Relaxed structures from a DFT study of an O vacancy in a stack of amorphous Al2O3 between Mo(110) electrodes

They can include metastable forms and reference structures, such as a clean host or a free molecule. Learned potentials proposed many of the starting structures, and made any amorphous part.

A periodic cell (Al66Mo80O98), relaxed in HSE06:
244
Lattice="10.3305 0 0 -0.961 10.8722 0 0.2817 -0.5914 27.2371" pbc="T T T"
Mo 8.757 4.117 0.049
Mo 8.323 9.48 0.004
Mo 1.264 0.655 0.065
Mo 8.965 1.335 0.071
Mo 3.64 2.746 0.109
Mo 6.125 4.918 0.126
Mo 0.842 6.092 0.078
Mo 8.58 6.787 0.092
Mo 3.282 8.075 0.057
Mo 5.558 10.466 0.083
Mo 7.079 8.579 2.141
Mo 7.823 0.444 2.214
Mo 5.139 1.103 2.194
Mo 2.525 1.767 2.156
Mo -0.099 2.46 2.208
Mo 7.555 3.106 2.218
Mo 4.916 3.824 2.174
Mo 2.297 4.479 2.202
Mo -0.308 5.116 2.191
Mo 7.337 5.884 2.212
Mo 4.678 6.53 2.235
Mo 2.042 7.162 2.175
Mo -0.596 7.875 2.208
Mo 4.434 9.25 2.169
Mo 1.821 9.909 2.156
Mo -0.816 10.602 2.206
Mo 3.961 0.081 4.391
Mo 1.338 0.72 4.434
Mo 9.004 1.418 4.423
Mo 6.361 2.12 4.412
Mo 3.714 2.785 4.431
Mo 1.091 3.43 4.38
Mo 8.771 4.147 4.423
Mo 6.123 4.818 4.426
Mo 3.482 5.491 4.402
Mo 0.842 6.177 4.408
Mo 8.521 6.871 4.377
Mo 5.87 7.559 4.413
Mo 3.235 8.239 4.422
Mo 0.618 8.892 4.413
Mo 8.275 9.59 4.439
Mo 5.64 10.265 4.41
Mo 5.187 1.074 6.631
Mo -0.098 2.459 6.636
Mo 7.603 3.153 6.637
Mo 2.297 4.522 6.644
Mo -0.33 5.136 6.555
Mo 7.309 5.839 6.604
Mo 4.702 6.576 6.606
Mo 2.045 7.2 6.643
Mo -0.573 7.887 6.625
Mo 7.066 8.601 6.62
Mo 4.427 9.256 6.635
Mo -0.827 10.613 6.616
Mo 7.82 0.434 6.662
Mo 2.531 1.783 6.66
Mo 4.945 3.802 6.682
Mo 1.802 9.908 6.667
Mo 8.579 6.817 8.604
Mo 3.41 5.405 8.725
Mo 5.814 7.518 8.713
Mo 3.932 0.071 8.799
Mo 9.193 1.428 8.764
Mo 3.76 2.742 8.789
Mo 0.977 3.581 8.846
Mo 8.826 4.184 8.827
Mo 6.017 4.896 8.848
Mo 3.248 8.106 8.811
Mo 0.565 8.948 8.754
Mo 1.401 0.678 8.882
Mo 6.299 2.068 8.91
Mo 0.702 6.25 8.931
Mo 8.287 9.581 8.932
Mo 5.679 10.368 8.89
O 7.22 3.683 9.945
O 2.717 4.012 10.19
O 9.818 3.012 10.253
O 1.326 7.635 10.385
O 4.412 7.741 10.704
O 4.016 -0.229 11.005
Al 7.855 0.535 11.022
O 1.214 0.972 10.965
Al 8.315 7.726 11.001
Al 4.996 1.401 11.136
Al 4.474 9.503 11.13
Al 9.493 10.413 11.113
O 5.557 4.975 11.153
Al 5.364 6.599 11.626
Al 6.944 3.971 11.706
O 3.463 1.965 11.875
O 7.985 2.201 11.894
Al 2.61 3.454 11.867
Al 2.564 0.341 11.952
O 6.968 7.247 12.039
O 8.548 4.717 12.119
Al 0.813 8.007 12.062
O 0.518 9.717 12.135
Al 9.579 3.207 12.159
O 9.105 -0.091 12.283
O 9.532 7.309 12.352
O 0.973 3.646 12.527
O 5.874 1.044 12.741
O 4.067 9.399 12.918
O 6.282 3.528 13.347
Al 8.983 5.89 13.343
O 4.913 6.913 13.341
O 3.271 4.16 13.375
O 1.856 7.608 13.507
Al 7.384 2.099 13.606
O 3.014 0.236 13.73
Al 4.816 0.12 13.79
Al 6.627 7.409 13.794
Al 3.605 7.995 13.827
O 9.026 2.92 13.994
Al 7.933 10.392 13.986
Al 1.596 4.329 14.174
O 0.145 5.588 14.243
O 7.047 8.965 14.233
Al 4.784 3.763 14.277
O 7.642 6.138 14.5
O 7.748 0.728 14.705
O 10.456 -0.242 14.899
Al 1.174 6.806 15.028
Al 1.917 -0.063 15.09
O 4.615 2.32 15.239
O 1.018 3.156 15.295
O 2.414 5.604 15.331
O 5.195 5.136 15.357
O 4.377 10.502 15.361
O 3.796 7.903 15.583
Al 9.562 3.307 15.682
O 1.693 9.414 15.9
Al 3.935 6.17 16.028
Al 6.838 5.407 16.127
Al 6.918 -0.026 16.152
O 2.101 1.207 16.286
O 7.902 3.894 16.257
Al 9.873 0.016 16.587
Al 3.766 1.69 16.607
O 0.476 7.118 16.639
Al 3.512 9.523 16.649
O 7.456 9.95 16.689
O 9.73 1.785 16.877
O 6.702 6.969 16.952
Al 1.382 2.759 17.106
O 0.217 4.205 17.24
O 6.805 1.31 17.344
Al 0.834 8.713 17.383
O 5.202 9.597 17.544
O 4.269 0.346 17.608
Al 6.994 3.042 17.64
Al 6.705 8.567 17.598
O -0.265 10.088 17.571
O 3.152 2.947 17.746
O 3.985 6.235 17.735
O 6.049 4.493 17.767
Al 0.383 5.783 17.913
O 2.59 8.749 18.12
Al 5.748 0.422 18.699
Al 9.506 1.963 18.663
O 8.26 3.205 18.948
Al 5.237 5.598 18.893
O 0.836 2.368 19.043
O 1.702 6.262 19.011
Al 3.197 7.248 18.976
O 0.235 8.422 19.126
O 9.365 0.299 19.189
O 9.511 5.952 19.173
O 5.56 2.207 19.344
Al 3.965 2.977 19.324
O 7.277 8.55 19.287
Al -0.55 9.988 19.42
Al 2.26 9.782 19.649
Al 8.315 4.843 19.7
O 4.821 7.218 19.778
O 3.971 4.646 19.895
O 1.875 -0.01 20.007
O 3.832 10.354 19.979
O 6.694 5.567 20.096
O 7.01 0.391 20.167
Al 0.744 7.118 20.302
Al 7.389 10.082 20.343
Al 1.511 1.662 20.516
Al 6.392 7.559 20.613
O 2.213 8.313 20.624
O 3.193 2.165 20.729
Al 6.622 1.987 20.999
O 9.019 9.826 21.122
O 8.928 4.587 21.378
O 6.263 9.149 21.441
Al 3.228 5.127 21.457
Al 4.774 10.139 21.458
O -0.426 7.447 21.638
O 5.653 3.408 21.676
O 1.919 6.235 21.664
O 0.372 2.03 21.888
Al 8.991 2.872 22.053
Al 6.152 5.074 22.071
O 5.426 0.95 22.187
O 4.593 5.939 22.236
Al 8.946 6.139 22.215
O 7.215 6.663 22.166
Al 4.184 2.512 22.261
Al 2.562 7.816 22.365
O 3.884 8.993 22.497
O 2.909 3.812 22.581
Al -0.538 9.075 22.589
O 1.23 -0.248 23.426
O 1.136 8.361 23.499
Al 0.531 1.367 23.602
O 8.31 8.853 23.641
O 9.146 3.439 23.766
O 6.107 4.812 23.892
O 9.152 0.936 24.009
O 4.338 2.275 24.033
O 8.911 6.126 23.952
O 5.667 10.275 23.996
Al 5.406 0.78 24.086
Al 4.689 6.057 24.073
O 3.231 7.216 24.1
Al 7.521 7.281 24.153
Al 4.465 8.88 24.23
Al 2.326 3.93 24.281
O 5.75 7.49 24.327
Al 7.402 10.25 24.251
O 4.108 -0.469 24.549
O 1.116 5.288 24.474
O 1.4 2.482 24.662
Al 1.41 9.901 24.677
O 6.638 1.983 24.791
Al 5.422 3.468 24.929
Al 9.702 4.795 24.897
Al 1.572 7.037 24.879
Al 8.394 2.333 25.005
O 3.817 4.702 24.954
O 7.797 7.365 25.981
O 7.524 10.088 26
O 4.462 8.914 26.072
Mo 1.308 2.74 27.083
Mo 3.788 4.939 27.123
Mo 4.264 -0.534 27.166
Mo 6.589 1.598 27.224
Mo 6.181 6.893 27.197
Mo 0.871 8.342 27.187

A periodic cell (Al66Mo80O98), relaxed in HSE06:
244
Lattice="10.3305 0 0 -0.961 10.8722 0 0.2817 -0.5914 27.2371" pbc="T T T"
Mo 8.73 4.177 0.043
Mo 3.201 8.178 0.036
Mo 8.303 9.524 0.01
Mo 1.246 0.707 0.057
Mo 8.933 1.388 0.089
Mo 3.624 2.782 0.105
Mo 6.094 4.952 0.131
Mo 0.81 6.123 0.091
Mo 8.53 6.845 0.079
Mo 5.458 10.535 0.076
Mo 7.025 8.625 2.13
Mo 7.774 0.489 2.199
Mo 5.096 1.167 2.205
Mo 2.488 1.805 2.168
Mo -0.139 2.498 2.204
Mo 7.518 3.154 2.218
Mo 4.883 3.876 2.18
Mo 2.263 4.523 2.202
Mo -0.35 5.16 2.189
Mo 7.298 5.923 2.207
Mo 4.629 6.59 2.217
Mo 1.997 7.21 2.183
Mo -0.639 7.907 2.205
Mo 4.369 9.321 2.16
Mo 1.761 9.953 2.163
Mo -0.859 10.632 2.209
Mo 3.923 0.125 4.397
Mo 1.298 0.76 4.433
Mo 8.967 1.457 4.427
Mo 6.329 2.156 4.406
Mo 3.675 2.826 4.431
Mo 1.05 3.471 4.38
Mo 8.733 4.185 4.422
Mo 6.083 4.865 4.422
Mo 3.446 5.528 4.405
Mo 0.808 6.215 4.404
Mo 8.484 6.911 4.373
Mo 5.83 7.603 4.409
Mo 3.197 8.281 4.42
Mo 0.583 8.93 4.414
Mo 8.239 9.629 4.434
Mo 5.603 10.306 4.402
Mo 5.151 1.106 6.627
Mo -0.132 2.491 6.636
Mo 7.569 3.189 6.637
Mo 2.263 4.557 6.642
Mo -0.365 5.171 6.555
Mo 7.272 5.872 6.605
Mo 4.667 6.611 6.606
Mo 2.01 7.234 6.643
Mo -0.61 7.919 6.62
Mo 7.027 8.635 6.617
Mo 4.392 9.29 6.634
Mo -0.866 10.645 6.616
Mo 7.785 0.469 6.661
Mo 2.496 1.817 6.661
Mo 4.912 3.835 6.679
Mo 1.765 9.942 6.667
Mo 8.549 6.856 8.598
Mo 3.381 5.435 8.722
Mo 5.78 7.551 8.712
Mo 3.901 0.103 8.797
Mo 9.167 1.456 8.761
Mo 3.735 2.768 8.79
Mo 0.953 3.618 8.841
Mo 8.802 4.216 8.825
Mo 5.992 4.921 8.847
Mo 3.215 8.134 8.815
Mo 0.534 8.982 8.751
Mo 1.369 0.708 8.886
Mo 6.269 2.099 8.905
Mo 0.675 6.283 8.927
Mo 8.257 9.61 8.933
Mo 5.652 10.399 8.888
O 7.198 3.701 9.942
O 9.801 3.037 10.243
O 2.7 4.029 10.19
O 1.319 7.664 10.377
O 4.408 7.76 10.701
O 4 -0.223 10.998
Al 7.843 0.532 11.022
O 1.198 0.987 10.975
Al 8.315 7.722 11.004
Al 4.987 1.405 11.131
Al 4.463 9.518 11.138
Al 9.483 10.422 11.113
O 5.547 4.986 11.159
Al 5.359 6.613 11.622
Al 6.935 3.979 11.705
O 3.457 1.969 11.875
O 7.984 2.198 11.882
Al 2.602 3.457 11.861
Al 2.554 0.347 11.955
O 6.966 7.253 12.04
O 8.542 4.716 12.121
Al 0.811 8.015 12.064
O 0.506 9.723 12.134
Al 9.575 3.207 12.152
O 9.093 -0.101 12.284
O 9.534 7.307 12.353
O 0.967 3.65 12.522
O 5.875 1.039 12.73
O 4.058 9.412 12.921
O 6.284 3.515 13.342
Al 8.985 5.886 13.345
O 4.909 6.92 13.338
O 3.268 4.149 13.373
O 1.854 7.611 13.508
Al 7.39 2.088 13.598
O 3.009 0.231 13.73
Al 4.813 0.143 13.804
Al 6.623 7.401 13.797
Al 3.605 8.005 13.829
O 9.034 2.902 13.985
Al 7.935 10.378 13.987
Al 1.595 4.321 14.172
O 0.146 5.583 14.244
O 7.043 8.956 14.243
Al 4.78 3.737 14.265
O 7.639 6.126 14.497
O 7.751 0.716 14.7
O 10.461 -0.268 14.9
Al 1.179 6.798 15.029
Al 1.922 -0.087 15.089
O 4.611 2.268 15.201
O 1.027 3.137 15.289
O 5.196 5.11 15.34
O 2.416 5.592 15.323
O 4.385 10.479 15.359
O 3.804 7.885 15.584
Al 9.574 3.277 15.678
O 1.704 9.393 15.902
Al 3.942 6.148 16.015
Al 6.932 -0.058 16.144
Al 6.84 5.373 16.122
O 2.108 1.181 16.287
O 7.922 3.867 16.251
Al 9.888 -0.016 16.594
Al 3.78 1.656 16.598
O 0.492 7.096 16.647
Al 3.529 9.497 16.65
O 7.469 9.922 16.69
O 9.748 1.755 16.877
O 6.706 6.933 16.958
Al 1.401 2.737 17.103
O 0.243 4.178 17.248
O 6.817 1.278 17.333
Al 0.857 8.686 17.39
O 5.218 9.568 17.542
O 4.283 0.316 17.606
Al 7.014 3.007 17.633
Al 6.721 8.535 17.599
O -0.254 10.05 17.577
O 3.174 2.913 17.737
O 6.045 4.444 17.727
O 3.997 6.194 17.722
Al 0.398 5.758 17.92
O 2.617 8.715 18.119
Al 5.768 0.391 18.694
Al 9.533 1.931 18.664
O 8.281 3.164 18.939
Al 5.257 5.545 18.874
O 0.861 2.337 19.05
O 1.723 6.235 19.019
Al 3.23 7.21 18.967
O 0.284 8.403 19.145
O 9.392 0.27 19.196
O 9.508 5.934 19.156
O 5.582 2.171 19.334
Al 3.985 2.933 19.319
O 7.31 8.525 19.284
Al -0.525 9.958 19.43
Al 8.346 4.796 19.695
Al 2.283 9.745 19.652
O 4.869 7.175 19.752
O 3.975 4.604 19.873
O 1.902 -0.043 20.015
O 3.855 10.326 19.981
O 6.699 5.445 20.073
O 7.036 0.365 20.163
Al 0.803 7.102 20.322
Al 7.413 10.056 20.349
Al 1.537 1.629 20.521
Al 6.423 7.535 20.607
O 2.271 8.278 20.636
O 3.22 2.126 20.734
Al 6.648 1.951 20.998
O 9.047 9.804 21.136
O 8.998 4.554 21.362
Al 3.243 5.073 21.442
O 6.278 9.12 21.434
Al 4.791 10.107 21.464
O 5.663 3.349 21.663
O 1.953 6.202 21.673
O -0.367 7.435 21.654
O 0.411 2 21.903
Al 6.186 5.024 22.009
Al 9.034 2.851 22.056
O 7.274 6.619 22.063
O 5.461 0.897 22.213
O 4.622 5.882 22.182
Al 8.987 6.117 22.188
Al 4.211 2.457 22.272
Al 2.612 7.782 22.382
O 3.896 8.999 22.537
O 2.939 3.77 22.591
Al -0.484 9.062 22.599
O 1.315 -0.263 23.448
O 1.194 8.335 23.527
Al 0.589 1.346 23.617
O 8.369 8.861 23.659
O 9.169 3.443 23.762
O 6.127 4.737 23.845
O 8.925 6.124 23.933
O 9.209 0.935 24.032
O 4.358 2.192 24.043
Al 4.743 5.994 24.006
O 5.727 10.229 24.012
Al 5.465 0.72 24.127
O 3.294 7.165 24.096
Al 7.572 7.292 24.148
O 5.822 7.416 24.081
Al 4.583 8.781 24.238
Al 2.343 3.932 24.284
Al 7.457 10.252 24.278
O 1.137 5.292 24.474
O 1.416 2.488 24.68
Al 1.464 9.848 24.728
O 3.28 10.262 24.741
O 6.674 1.957 24.799
Al 5.427 3.428 24.918
O 3.852 4.677 24.947
Al 9.718 4.806 24.893
Al 1.64 7.019 24.9
Al 8.427 2.343 25.001
O 7.743 7.424 25.976
O 7.511 10.142 26.034
O 4.912 8.469 26.07
Mo 4.156 -0.371 27.113
Mo 1.273 2.794 27.09
Mo 3.757 4.982 27.141
Mo 6.562 1.669 27.203
Mo 6.091 7.035 27.223
Mo 0.862 8.385 27.187

A periodic cell (Al66Mo80O99), relaxed in HSE06:
245
Lattice="10.3305 0 0 -0.961 10.8722 0 0.2817 -0.5914 27.2371" pbc="T T T"
Mo 8.34 9.487 0.011
Mo 1.282 0.659 0.071
Mo 8.987 1.345 0.073
Mo 3.661 2.751 0.111
Mo 8.772 4.124 0.065
Mo 6.14 4.921 0.126
Mo 0.864 6.096 0.085
Mo 8.594 6.796 0.101
Mo 3.297 8.081 0.059
Mo 5.577 10.468 0.086
Mo 7.091 8.584 2.148
Mo 7.836 0.448 2.216
Mo 5.154 1.106 2.194
Mo 2.541 1.769 2.155
Mo -0.087 2.461 2.214
Mo 7.568 3.111 2.217
Mo 4.929 3.827 2.175
Mo 2.31 4.479 2.206
Mo -0.295 5.119 2.197
Mo 7.348 5.89 2.22
Mo 4.69 6.533 2.238
Mo 2.054 7.163 2.18
Mo -0.582 7.878 2.214
Mo 4.446 9.253 2.172
Mo 1.837 9.912 2.159
Mo -0.801 10.604 2.208
Mo 3.97 0.082 4.392
Mo 1.349 0.722 4.436
Mo 9.014 1.421 4.425
Mo 6.371 2.122 4.414
Mo 3.724 2.786 4.431
Mo 1.103 3.431 4.382
Mo 8.781 4.149 4.426
Mo 6.133 4.82 4.429
Mo 3.493 5.492 4.404
Mo 0.853 6.178 4.41
Mo 8.531 6.872 4.381
Mo 5.88 7.563 4.417
Mo 3.245 8.241 4.425
Mo 0.628 8.894 4.415
Mo 8.285 9.592 4.442
Mo 5.65 10.268 4.412
Mo 5.194 1.076 6.632
Mo -0.092 2.46 6.638
Mo 7.61 3.154 6.639
Mo 2.304 4.522 6.645
Mo -0.323 5.137 6.557
Mo 7.316 5.84 6.605
Mo 4.709 6.577 6.608
Mo 2.052 7.2 6.644
Mo -0.566 7.887 6.627
Mo 7.073 8.602 6.62
Mo 4.433 9.258 6.636
Mo -0.82 10.615 6.618
Mo 7.827 0.436 6.664
Mo 2.537 1.784 6.661
Mo 4.951 3.803 6.684
Mo 1.809 9.91 6.667
Mo 8.583 6.818 8.604
Mo 3.412 5.404 8.727
Mo 5.819 7.517 8.715
Mo 3.935 0.071 8.799
Mo 9.195 1.427 8.766
Mo 3.764 2.743 8.79
Mo 0.979 3.581 8.848
Mo 8.829 4.185 8.829
Mo 3.251 8.108 8.807
Mo 0.57 8.947 8.754
Mo 1.403 0.677 8.881
Mo 6.3 2.067 8.911
Mo 6.019 4.897 8.851
Mo 0.706 6.249 8.931
Mo 8.29 9.581 8.931
Mo 5.682 10.367 8.889
O 7.222 3.683 9.944
O 2.716 4.011 10.192
O 9.817 3.011 10.255
O 1.324 7.633 10.386
O 4.416 7.739 10.691
O 4.011 -0.223 11.003
Al 7.851 0.532 11.021
O 1.209 0.972 10.964
Al 8.308 7.727 11
Al 4.988 1.406 11.138
O 5.552 4.968 11.146
Al 4.466 9.501 11.119
Al 9.488 10.413 11.113
Al 5.361 6.594 11.616
Al 6.937 3.966 11.704
O 3.456 1.968 11.881
O 7.975 2.199 11.891
Al 2.599 3.456 11.869
Al 2.558 0.342 11.95
O 6.963 7.242 12.034
O 8.538 4.716 12.122
Al 0.805 8.004 12.06
O 0.512 9.715 12.135
Al 9.57 3.206 12.16
O 9.099 -0.093 12.282
O 9.523 7.31 12.351
O 0.962 3.647 12.528
O 5.867 1.036 12.739
O 4.05 9.385 12.901
O 6.268 3.522 13.343
Al 8.97 5.893 13.344
O 4.904 6.905 13.327
O 3.255 4.17 13.375
O 1.845 7.597 13.502
Al 7.371 2.095 13.604
O 3.005 0.229 13.727
Al 4.807 0.102 13.777
Al 6.612 7.406 13.788
Al 3.594 7.981 13.814
O 9.014 2.914 13.991
Al 7.919 10.387 13.984
Al 1.58 4.332 14.177
O 0.13 5.592 14.246
O 7.027 8.963 14.226
Al 4.769 3.766 14.273
O 7.629 6.141 14.501
O 7.74 0.726 14.7
O 10.434 -0.252 14.904
Al 1.16 6.811 15.033
Al 1.895 -0.078 15.075
O 4.583 2.326 15.232
O 0.994 3.157 15.293
O 5.181 5.143 15.348
O 2.392 5.6 15.343
O 4.377 10.471 15.336
O 3.779 7.889 15.571
Al 9.541 3.306 15.679
O 1.661 9.39 15.879
Al 3.916 6.161 16.034
Al 6.904 -0.035 16.138
Al 6.821 5.406 16.128
O 7.885 3.89 16.241
O 2.059 1.189 16.275
Al 9.857 0.009 16.599
Al 3.724 1.688 16.587
O 0.453 7.111 16.648
Al 3.494 9.502 16.626
O 7.435 9.945 16.689
O 9.738 1.784 16.902
O 6.7 6.958 16.978
Al 1.334 2.738 17.097
O 0.193 4.194 17.249
O 6.773 1.304 17.316
Al 0.828 8.705 17.376
O 4.234 0.321 17.54
O 5.177 9.582 17.538
Al 6.978 3.032 17.618
Al 6.693 8.565 17.613
O -0.3 10.053 17.585
O 3.096 2.927 17.742
O 6.022 4.476 17.743
O 3.987 6.228 17.738
Al 0.38 5.77 17.912
O 2.582 8.715 18.09
Al 5.679 0.366 18.647
Al 9.472 1.959 18.701
O 8.239 3.216 18.922
Al 5.252 5.587 18.887
O 1.702 6.239 19.005
Al 3.206 7.236 18.988
O 0.79 2.373 19.113
O 9.325 0.289 19.183
O 9.511 5.975 19.177
O 0.316 8.467 19.175
O 5.498 2.18 19.297
Al 3.925 2.984 19.307
O 7.29 8.561 19.299
Al -0.589 9.988 19.437
Al 2.159 9.697 19.644
Al 8.342 4.824 19.706
O 4.866 7.206 19.762
O 3.958 4.649 19.887
O 3.715 10.337 19.947
O 1.841 -0.02 20.039
O 6.888 0.304 20.069
O 6.701 5.476 20.112
Al 0.762 7.081 20.31
Al 7.35 10.124 20.355
Al 1.528 1.652 20.544
Al 6.404 7.59 20.626
O 2.286 8.221 20.607
O 3.191 2.18 20.732
Al 6.473 1.909 20.901
O 8.99 9.846 21.138
O 9.035 4.626 21.377
O 6.238 9.168 21.449
Al 4.711 10.113 21.39
O 8.082 2.077 21.475
Al 3.219 5.102 21.46
O 5.639 3.373 21.647
O -0.405 7.481 21.632
O 1.892 6.19 21.685
O 0.525 2.078 21.994
Al 6.146 5.051 22.009
Al 9.298 3.018 22.133
O 7.226 6.673 22.122
O 5.379 0.914 22.156
O 4.591 5.931 22.212
Al 8.954 6.182 22.206
Al 4.178 2.505 22.27
Al 2.583 7.773 22.375
O 3.878 8.983 22.496
O 2.922 3.807 22.612
Al -0.531 9.095 22.588
O 1.272 -0.265 23.441
O 1.166 8.343 23.504
O 8.325 8.874 23.648
Al 0.608 1.347 23.687
O 9.231 3.49 23.829
O 6.129 4.8 23.84
O 8.923 6.156 23.943
O 4.37 2.266 24.037
Al 4.723 6.047 24.046
O 5.695 10.282 24.004
Al 5.437 0.775 24.065
O 9.225 0.954 24.076
O 3.259 7.195 24.096
Al 7.542 7.307 24.166
Al 4.496 8.883 24.22
Al 2.36 3.942 24.318
O 5.772 7.487 24.302
Al 7.428 10.281 24.26
O 1.146 5.298 24.499
O 4.14 -0.476 24.561
O 1.459 2.483 24.737
Al 1.449 9.867 24.687
O 6.681 1.99 24.758
Al 5.469 3.465 24.909
Al 9.727 4.864 24.94
Al 1.611 7.041 24.894
Al 8.427 2.353 25.013
O 3.864 4.704 24.96
O 7.81 7.375 25.988
O 7.539 10.093 26.01
O 4.499 8.898 26.069
Mo 1.33 2.747 27.083
Mo 3.811 4.946 27.127
Mo 4.29 -0.534 27.16
Mo 6.609 1.608 27.228
Mo 6.198 6.902 27.207
Mo 0.893 8.348 27.188
